Hexagonal CaMnPH from first principles

CaMnPH was modelled from CaZnPH (P63mc; itself a constructed crystal) by replacing Zn by Mn.

How was it computed?
Structure relaxed by PBEsol in the program GPAW. Also run on that structure: the hybrid HSE06 (VASP). Relaxed separately: the machine-learned potential MACE-MPA-0.

Computing times, on virtual CPUs of a shared Intel Xeon server
Method | k-points | One run
PBEsol (GPAW) | 10×10×4 | 3.2 min on 2 CPUs
r2SCAN (Quantum ESPRESSO) | 10×10×4 | not given
MS-B86bl (VASP) | 10×10×4 | not given
HSE06 (VASP) | 10×10×4 | not given
MACE-MPA-0 | n/a | under 1 s on 1 CPU
PBEsol+DMFT (w2dynamics) | 12×12×4 | not given
One run is the wall time to compute the 8-atom cell from scratch, at fixed geometry with those k-points, plus any analysis of its bands, orbitals and charges, which differs between methods. HSE06 (VASP) takes its exact exchange from every second k-point along each axis. DMFT's k-points and times are for primitive cells, which can have fewer atoms, and one run covers its bands and all the iterations of its loop.

The formation energy's elemental references include antiferromagnetic fcc Mn and orthorhombic P. HSE06 tends to make a metal's bands too wide and its moments too large, so a GGA is often nearer to measurement. Bulk CaMnPH was computed with parallel spins. At its relaxed geometry under PBEsol, one antiparallel start ends about 210 meV per magnetic atom lower, so the moment, gap and stability given are not the ground state's.

Where are the atoms?
The crystal is hexagonal (P63mc). Its primitive cell in POSCAR format:
CaMnPH
1.0
3.8137 0 0
-1.9069 3.3028 0
0 0 10.0861
H P Ca Mn
2 2 2 2
Direct
0 0 0.0721
0 0 0.5721
0.3333 0.6667 0.3139
0.6667 0.3333 0.8139
0.3333 0.6667 0.0025
0.6667 0.3333 0.5025
0 0 0.2423
0 0 0.7423

What is known of its stability?
At 0 K, MACE-MPA-0 finds no imaginary vibration in a supercell of 32 atoms.

What does the calculation predict?
Formation energy (eV/atom): PBEsol gives −0.505, MACE-MPA-0 gives −0.614
Spin moment per atom (μB): PBEsol gives 0.89, HSE06 gives 1.21
Volume per atom (Å³): PBEsol gives 15.88, MACE-MPA-0 gives 16.78
Bulk modulus (GPa): MACE-MPA-0 gives 44

It has no band gap in PBEsol, and the states at the Fermi level are mainly Mn d. It has none in HSE06 either. LDA in the program VASP disagrees on the spin moment per atom, giving 0.00 μB. Dynamical mean-field theory (PBEsol+DMFT in w2dynamics; U = 6 eV and J = 0.76 eV on Mn d; a static U of 2 eV on P p) describes the paramagnet at 600 K. Such results depend on U and J, and some true Mott insulators stay metals. The paramagnet is a bad metal, in which d electrons of Mn scatter too strongly to form quasiparticles, so it has no mass enhancement. It has unscreened d moments of up to 3.4 μB.